Relaxed crystal structures

InAlO2 (Fd-3m), relaxed in r2SCAN:
{"group": "Fd-3m", "origin": 2, "cell": {"a": 7.982}, "sites": [["Al", "8a", 0.125, 0.125, 0.125], ["In", "8b", 0.375, 0.375, 0.375], ["O", "16c", 0, 0, 0]]}

YInO2 (R3m), relaxed in r2SCAN:
{"group": "R3m", "cell": {"a": 3.46, "c": 20.95}, "sites": [["In", "3a", 0, 0, 0.012], ["Y", "3a", 0, 0, 0.4896], ["O", "3a", 0, 0, 0.1957], ["O", "3a", 0, 0, 0.7551]]}

YInO2 (Cm), relaxed in r2SCAN:
{"group": "Cm", "cell": {"a": 6.068, "b": 3.416, "c": 7.148, "beta": 103.5}, "sites": [["In", "2a", 0.145, 0, 0.036], ["Y", "2a", 0.542, 0, 0.4746], ["O", "2a", 0.2442, 0, 0.5955], ["O", "2a", 0.8162, 0, 0.2722]]}

LiSbO2 (C2/c), relaxed in r2SCAN:
{"group": "C2/c", "cell": {"a": 6.963, "b": 9.175, "c": 5.261, "beta": 130.33}, "sites": [["Li", "4e", 0, 0.544, 0.25], ["Sb", "4e", 0, 0.1013, 0.25], ["O", "8f", 0.7694, 0.9676, 0.2393]]}

SrSnO2 (C2/c), relaxed in r2SCAN:
{"group": "C2/c", "cell": {"a": 7.861, "b": 7.277, "c": 6.029, "beta": 127.69}, "sites": [["Sr", "4e", 0, 0.6304, 0.25], ["Sn", "4e", 0, 0.1226, 0.25], ["O", "8f", 0.802, 0.9343, 0.2434]]}

MgHfO2 (R3m), relaxed in r2SCAN:
{"group": "R3m", "cell": {"a": 2.978, "c": 16.648}, "sites": [["Hf", "3a", 0, 0, 0], ["Mg", "3a", 0, 0, 0.1707], ["O", "3a", 0, 0, 0.7613], ["O", "3a", 0, 0, 0.5728]]}

CaHfO2 (R3m), relaxed in HSEsol:
{"group": "R3m", "cell": {"a": 3.116, "c": 17.253}, "sites": [["Hf", "3a", 0, 0, 0], ["Ca", "3a", 0, 0, 0.1738], ["O", "3a", 0, 0, 0.7497], ["O", "3a", 0, 0, 0.5861]]}

KTaO2 (R3m), relaxed in r2SCAN:
{"group": "R3m", "cell": {"a": 2.985, "c": 19.59}, "sites": [["Ta", "3a", 0, 0, 0], ["K", "3a", 0, 0, 0.1691], ["O", "3a", 0, 0, 0.7329], ["O", "3a", 0, 0, 0.6005]]}

InGaO2 (Ima2), relaxed in HSEsol:
{"group": "Ima2", "cell": {"a": 5.674, "b": 7.997, "c": 5.033}, "sites": [["In", "4b", 0.25, 0.1311, 0], ["Ga", "4b", 0.25, 0.6264, 0.0386], ["O", "4a", 0, 0, 0.6778], ["O", "4b", 0.25, 0.6603, 0.6808]]}

InBO2 (R3c), relaxed in r2SCAN:
{"group": "R3c", "cell": {"a": 14.876, "c": 6.084}, "sites": [["In", "18b", 0.5795, 0.0265, 0.3], ["B", "18b", 0.9259, 0.0323, 0.288], ["O", "18b", 0.8574, 0.0658, 0.2776], ["O", "18b", 0.0723, -0.0318, 0.2939]]}

InBO2 (P1), relaxed in r2SCAN:
{"group": "P1", "cell": {"a": 8.716, "b": 9.447, "c": 7.192, "alpha": 106.83, "beta": 105.71, "gamma": 125.72}, "sites": [["In", "1a", 0.9395, 0.797, 0.3435], ["In", "1a", 0.2307, 0.7742, 0.7113], ["In", "1a", 0.9108, 0.4621, 0.9945], ["In", "1a", 0.071, 0.3168, 0.697], ["In", "1a", 0.4955, 0.8411, 0.2162], ["In", "1a", 0.7088, 0.2568, 0.2444], ["B", "1a", 0.2592, 0.4175, 0.2283], ["B", "1a", 0.1967, 0.2041, 0.3801], ["B", "1a", 0.2783, 0.1642, 0.0832], ["B", "1a", 0.7565, 0.62, 0.6444], ["B", "1a", 0.6821, 0.7476, 0.9175], ["B", "1a", 0.7347, 0.875, 0.6687], ["O", "1a", 0.2705, 0.5644, 0.2272], ["O", "1a", 0.1294, 0.138, 0.5095], ["O", "1a", 0.3575, 0.1063, -0.0164], ["O", "1a", 0.7985, 0.5121, 0.5576], ["O", "1a", 0.6605, 0.7551, 1.0977], ["O", "1a", 0.7482, 0.9925, 0.5923], ["O", "1a", 0.2146, 0.0991, 0.223], ["O", "1a", 0.26, 0.2976, 0.0607], ["O", "1a", 0.2428, 0.3763, 0.3962], ["O", "1a", 0.6951, 0.8719, 0.842], ["O", "1a", 0.7694, 0.7506, 0.5748], ["O", "1a", 0.7067, 0.6202, 0.8115]]}

SrSnO2 (Pc), relaxed in r2SCAN:
{"group": "Pc", "cell": {"a": 5.039, "b": 5.354, "c": 5.166, "beta": 92.78}, "sites": [["Sr", "2a", 0.99, 0.7527, 0.2582], ["Sn", "2a", 0.4901, 0.7519, 0.7501], ["O", "2a", 0.9031, 0.754, 0.7687], ["O", "2a", 0.4616, 0.8766, 0.13]]}

BaSnO2 (Cc), relaxed in r2SCAN:
{"group": "Cc", "cell": {"a": 12.019, "b": 5.533, "c": 5.439, "beta": 119.46}, "sites": [["Ba", "4a", 0.4926, 0.7547, 0.7508], ["Sn", "4a", 0.2418, 0.7557, -0.0063], ["O", "4a", 0.4374, 0.7377, 0.2032], ["O", "4a", 0.2281, 0.8966, 0.3318]]}
